Relaxed point defects in GaTeI (Pbca)

Each is one defect in a periodic cell, named by the atoms that it adds and removes. Nearby atoms may have rearranged, and its site needn't be the most stable one. Unless it was free, the lattice is the bulk crystal's, which may come from another functional.

Sb in place of one Te atom (Ga16I16SbTe15, charge +1), loosely relaxed in r2SCAN+rVV10:
48
Lattice="0 7.2063 -6.8762 0 7.2063 6.8762 16.9587 0 0" pbc="T T T"
Ga 13.715 7.871 -6.048
I 7.454 6.655 -5.258
Te 11.445 6.78 -5.273
I 15.795 6.724 -5.137
Te 3.108 6.789 -5.019
Ga 5.455 7.742 -4.23
Ga 13.682 2.974 -2.622
Ga 11.742 6.555 -2.634
Ga 13.689 10.176 -2.619
Te 11.412 4.056 -1.819
I 7.168 4.229 -1.785
I 1.304 7.706 -1.752
I 9.638 7.721 -1.777
Te 13.986 7.667 -1.821
Te 11.426 11.273 -1.817
I 15.773 4.096 -1.694
I 7.286 11.217 -1.736
I 15.786 11.286 -1.697
Te 2.859 3.887 -1.57
Te 2.954 11.248 -1.55
Sb 5.297 7.636 -1.454
Ga 5.208 2.894 -0.826
Ga 3.147 6.33 -0.659
Ga 5.2 10.182 -0.714
Ga 11.758 4.266 0.816
Ga 13.677 7.88 0.818
Ga 11.759 11.476 0.818
I 6.937 6.966 0.932
Te 14.02 3.175 1.622
Te 11.416 6.771 1.61
Te 14.02 10.382 1.619
I 9.64 3.156 1.707
I 15.773 6.738 1.712
I 1.185 10.326 1.706
I 9.672 10.33 1.738
I 1.204 3.067 1.753
Te 5.595 3.09 1.837
Te 2.827 6.652 1.934
Te 5.515 10.441 1.904
Ga 5.031 7.946 2.563
Ga 3.307 4.139 2.691
Ga 3.22 11.474 2.686
Ga 11.74 6.57 4.249
Te 5.648 7.609 5.148
I 9.592 7.677 5.078
Te 13.997 7.67 5.056
I 1.249 7.66 5.234
Ga 3.381 6.544 6.06

Sb in place of one Te atom (Ga16I16SbTe15, atomic moments summing to 0.6 μB), relaxed in r2SCAN+rVV10:
48
Lattice="0 7.2063 -6.8762 0 7.2063 6.8762 16.9587 0 0" pbc="T T T"
Ga 13.702 7.868 -6.049
I 7.362 6.677 -5.302
Te 11.42 6.788 -5.272
I 15.78 6.72 -5.139
Te 3.003 6.758 -5.055
Ga 5.327 7.762 -4.233
Ga 13.688 2.974 -2.621
Ga 11.718 6.573 -2.627
Ga 13.692 10.184 -2.618
Te 11.415 4.06 -1.821
Te 13.983 7.668 -1.823
I 7.308 11.345 -1.762
Te 11.419 11.27 -1.821
I 15.773 4.104 -1.701
I 7.203 4.202 -1.724
I 1.245 7.676 -1.736
I 9.608 7.707 -1.741
I 15.784 11.302 -1.701
Te 2.878 3.972 -1.601
Sb 5.518 7.599 -1.562
Te 2.99 11.207 -1.586
Ga 5.163 2.923 -0.822
Ga 3.286 6.466 -0.769
Ga 5.283 10.113 -0.792
Ga 11.754 4.266 0.818
Ga 13.685 7.877 0.821
Ga 11.746 11.479 0.821
I 7.132 6.795 1.454
Te 14.023 3.177 1.618
Te 11.416 6.779 1.606
Te 14.017 10.389 1.615
I 1.174 3.078 1.731
I 9.656 3.135 1.719
I 15.766 6.722 1.722
I 1.165 10.305 1.711
I 9.661 10.329 1.727
Te 5.533 3.099 1.816
Te 2.865 6.692 1.859
Te 5.51 10.384 1.861
Ga 3.276 4.192 2.65
Ga 5.088 7.89 2.606
Ga 3.234 11.458 2.645
Ga 11.733 6.574 4.248
I 9.618 7.702 5.111
Te 13.999 7.665 5.053
I 1.206 7.644 5.174
Te 5.571 7.641 5.21
Ga 3.318 6.515 6.059

Sb in place of one Te atom (Ga32I32SbTe31, charge -1), relaxed in r2SCAN+rVV10:
96
Lattice="0 -14.4125 0 0 -7.2063 13.7525 -16.9587 0 0" pbc="T T T"
Ga -3.263 -13.767 0.861
Ga -5.213 -10.163 0.862
Ga -3.262 -6.557 0.86
Ga -5.212 -2.952 0.862
I -9.662 -14.914 1.583
Te -5.527 -14.86 1.663
I -15.759 -11.297 1.678
Te -2.948 -11.262 1.663
I -9.641 -7.691 1.681
Te -5.526 -7.658 1.664
I -15.752 -4.107 1.677
Te -2.946 -4.052 1.663
Te -13.978 -14.853 1.783
I -1.176 -14.897 1.765
Te -11.41 -11.287 1.783
I -7.294 -11.3 1.769
Te -13.995 -7.672 1.799
I -1.184 -7.698 1.773
I -7.286 -4.102 1.77
Te -11.416 -4.048 1.797
Ga -13.654 -10.185 2.597
Ga -11.736 -6.559 2.583
Ga -13.679 -2.935 2.6
Ga -11.698 -13.796 2.714
Ga -5.192 -15.056 4.303
Ga -3.263 -11.46 4.306
Ga -5.206 -7.867 4.304
Ga -3.262 -4.259 4.304
I -15.745 -13.978 5.123
Te -2.919 -13.97 5.095
Te -5.542 -10.378 5.092
I -9.665 -10.261 5.128
Te -2.935 -6.771 5.094
I -15.777 -6.742 5.119
I -9.629 -3.177 5.115
Te -5.53 -3.156 5.09
I -7.282 -13.923 5.195
Te -13.98 -10.394 5.224
I -1.188 -10.31 5.209
Te -11.424 -6.773 5.22
I -7.272 -6.701 5.206
Te -14.003 -3.14 5.228
I -1.188 -3.106 5.208
Sb -11.199 -14.07 5.276
Ga -13.535 -15.011 5.972
Ga -11.707 -11.602 5.968
Ga -13.68 -7.898 6.002
Ga -11.763 -4.267 5.999
Ga -5.212 -17.366 7.731
Ga -3.258 -13.767 7.733
Ga -5.218 -10.165 7.731
Ga -3.261 -6.559 7.733
Te -2.949 -18.466 8.538
Te -5.527 -14.861 8.536
Te -2.951 -11.26 8.535
Te -5.525 -7.659 8.536
I -15.748 -18.513 8.561
Te -11.418 -18.472 8.639
I -7.291 -18.505 8.645
Te -14.007 -14.871 8.641
I -9.649 -14.902 8.642
I -15.76 -11.304 8.564
Te -11.421 -11.262 8.645
I -7.297 -11.302 8.648
Te -13.994 -7.669 8.643
I -9.661 -7.702 8.556
I -1.181 -7.696 8.649
I -1.178 -14.901 8.65
Ga -13.662 -17.348 9.457
Ga -11.776 -13.745 9.46
Ga -13.659 -10.172 9.456
Ga -11.748 -6.556 9.457
Ga -3.267 -18.663 11.179
Ga -5.206 -15.061 11.176
Ga -3.268 -11.458 11.175
Ga -5.205 -7.852 11.176
Te -5.536 -17.569 11.972
I -9.65 -17.549 11.992
Te -2.938 -13.966 11.97
I -15.782 -13.944 12.016
Te -5.534 -10.361 11.971
I -9.643 -10.338 12
Te -2.937 -6.759 11.97
I -15.764 -6.731 11.995
Te -13.993 -17.575 12.095
I -1.189 -17.516 12.084
Te -11.439 -13.963 12.102
I -7.275 -13.908 12.09
Te -13.99 -10.368 12.097
I -1.192 -10.31 12.084
Te -11.419 -6.768 12.086
I -7.28 -6.704 12.08
Ga -11.739 -18.686 12.918
Ga -13.684 -15.076 12.913
Ga -11.736 -11.466 12.912
Ga -13.672 -7.871 12.917
